Relaxed crystal structures

Cs2Li2TiO4 (P-1), relaxed in HSE06:
{"group": "P-1", "cell": {"a": 5.778, "b": 5.89, "c": 9.533, "alpha": 83.86, "beta": 74.81, "gamma": 86.42}, "sites": [["Cs", "2i", 0.0296, 0.1428, 0.289], ["Cs", "2i", 0.2818, 0.7297, 0.0107], ["Li", "2i", 0.1925, 0.5824, 0.4249], ["Li", "2i", 0.434, 0.18, 0.4397], ["Ti", "2i", 0.362, 0.3201, 0.7068], ["O", "2i", 0.1328, 0.3645, 0.6027], ["O", "2i", 0.2421, 0.204, 0.89], ["O", "2i", 0.403, 0.8613, 0.4036], ["O", "2i", 0.4772, 0.4256, 0.2926]]}

Li2CN2 (I4/mmm), relaxed in HSE06:
{"group": "I4/mmm", "cell": {"a": 3.667, "c": 8.67}, "sites": [["Li", "4d", 0, 0.5, 0.25], ["C", "2a", 0, 0, 0], ["N", "4e", 0, 0, 0.1411]]}

Li2Be(CN2)2 (P42/mcm), relaxed in HSE06:
{"group": "P4_2/mcm", "cell": {"a": 5.095, "c": 8.686}, "sites": [["Be", "2b", 0, 0, 0.25], ["Li", "4e", 0, 0.5, 0.25], ["C", "4i", 0.1994, 0.1994, 0], ["N", "8o", 0.1993, 0.1993, 0.1402]]}

Li2Be(CN2)2 (I-42d), relaxed in HSE06:
{"group": "I-42d", "cell": {"a": 5.101, "c": 17.092}, "sites": [["Be", "4a", 0, 0, 0], ["Li", "8c", 0, 0, 0.2545], ["C", "8d", 0.1939, 0.25, 0.125], ["N", "16e", 0.1956, 0.2, 0.0554]]}

Li2Be(CN2)2 (Ccce), relaxed in HSE06:
{"group": "Ccce", "origin": 1, "cell": {"a": 5.152, "b": 8.56, "c": 8.99}, "sites": [["Be", "4a", 0, 0, 0], ["Li", "8g", 0, 0, 0.2887], ["C", "8h", 0.25, 0.25, 0.1129], ["N", "16i", 0.1907, 0.1123, 0.1158]]}

Li4(CN2)F2 (R-3m), relaxed in HSE06:
{"group": "R-3m", "cell": {"a": 3.443, "c": 26.658}, "sites": [["C", "3a", 0, 0, 0], ["N", "6c", 0, 0, 0.0459], ["Li", "6c", 0, 0, 0.1287], ["F", "6c", 0, 0, 0.2024], ["Li", "6c", 0, 0, 0.2718]]}

Li4(CN2)F2 (C2/m), relaxed in HSE06:
{"group": "C2/m", "cell": {"a": 9.448, "b": 3.344, "c": 6.896, "beta": 120.31}, "sites": [["C", "2a", 0, 0, 0], ["N", "4i", 0.0757, 0, 0.899], ["Li", "4i", 0.3344, 0, 0.166], ["F", "4i", 0.3305, 0, 0.4307], ["Li", "4i", 0.1288, 0, 0.4229]]}

Li2Be(CN2)2 (P42/nnm), relaxed in HSE06:
{"group": "P4_2/nnm", "origin": 1, "cell": {"a": 5.078, "c": 8.398}, "sites": [["Be", "2a", 0, 0, 0], ["Li", "4c", 0, 0.5, 0], ["C", "4e", 0.25, 0.25, 0.25], ["N", "8m", 0.1984, 0.1984, 0.1121]]}

Li4(CN2)F2 (Pmna), relaxed in HSE06:
{"group": "Pmna", "cell": {"a": 9.688, "b": 4.411, "c": 4.412}, "sites": [["C", "2a", 0, 0, 0], ["N", "4h", 0, 0.1956, 0.1971], ["Li", "4f", 0.1386, 0.5, 0], ["Li", "4e", 0.3601, 0, 0], ["F", "4g", 0.25, 0.7424, 0.25]]}

Li2Mg(CN2)2 (P-3m1), relaxed in HSE06:
{"group": "P-3m1", "cell": {"a": 3.389, "c": 9.621}, "sites": [["Mg", "1a", 0, 0, 0], ["N", "2d", "1/3", "2/3", 0.1153], ["C", "2d", "1/3", "2/3", 0.2427], ["N", "2d", "1/3", "2/3", 0.3692], ["Li", "2d", "1/3", "2/3", 0.5811]]}

Li3(CN2)(OCN) (P3m1), relaxed in HSE06:
{"group": "P3m1", "cell": {"a": 3.476, "c": 9.988}, "sites": [["Li", "1a", 0, 0, 0.021], ["N", "1b", "1/3", "2/3", 0.0858], ["C", "1b", "1/3", "2/3", 0.207], ["N", "1b", "1/3", "2/3", 0.3311], ["Li", "1b", "1/3", "2/3", 0.5229], ["Li", "1c", "2/3", "1/3", 0.3614], ["N", "1c", "2/3", "1/3", 0.5845], ["C", "1c", "2/3", "1/3", 0.7047], ["O", "1c", "2/3", "1/3", 0.8228]]}

Li3(CN2)(OCN) (R3m), relaxed in HSE06:
{"group": "R3m", "cell": {"a": 3.497, "c": 30.045}, "sites": [["N", "3a", 0, 0, 0.0219], ["C", "3a", 0, 0, 0.0622], ["N", "3a", 0, 0, 0.1035], ["Li", "3a", 0, 0, 0.167], ["Li", "3a", 0, 0, 0.4463], ["N", "3a", 0, 0, 0.5211], ["C", "3a", 0, 0, 0.561], ["O", "3a", 0, 0, 0.6002], ["Li", "3a", 0, 0, 0.6669]]}
